Relaxed surfaces of ScBiTe3 (Pnma)

Miller indices refer to the conventional cell with roughly a = 10.4 Å, b = 4.2 Å, c = 14.8 Å. A slab's termination, or an adsorbate's site, needn't be the most stable one. Unless it was free, the lattice is the bulk crystal's, which may come from another functional.

A (001) slab (4 Bi, 4 Sc and 12 Te atoms), relaxed in r2SCAN+rVV10:
20
Lattice="4.2503 0 0 0 10.571 0 0 0 28.4406" pbc="T T F"
Te 3.188 7.371 7.401
Bi 1.063 5.709 8.649
Te 1.063 10.569 8.713
Sc 3.188 8.997 9.867
Te 3.188 3.515 10.154
Sc 1.063 1.588 11.044
Te 1.063 7.192 11.133
Te 3.188 0.054 12.271
Bi 3.188 4.87 12.854
Te 1.063 2.99 13.665
Te 1.063 8.276 14.775
Bi 3.188 10.156 15.586
Te 3.188 5.339 16.17
Te 1.063 1.906 17.308
Sc 1.063 6.873 17.397
Te 3.188 8.801 18.287
Sc 3.188 3.711 18.574
Te 1.063 5.283 19.728
Bi 1.063 0.424 19.791
Te 3.188 2.085 21.039
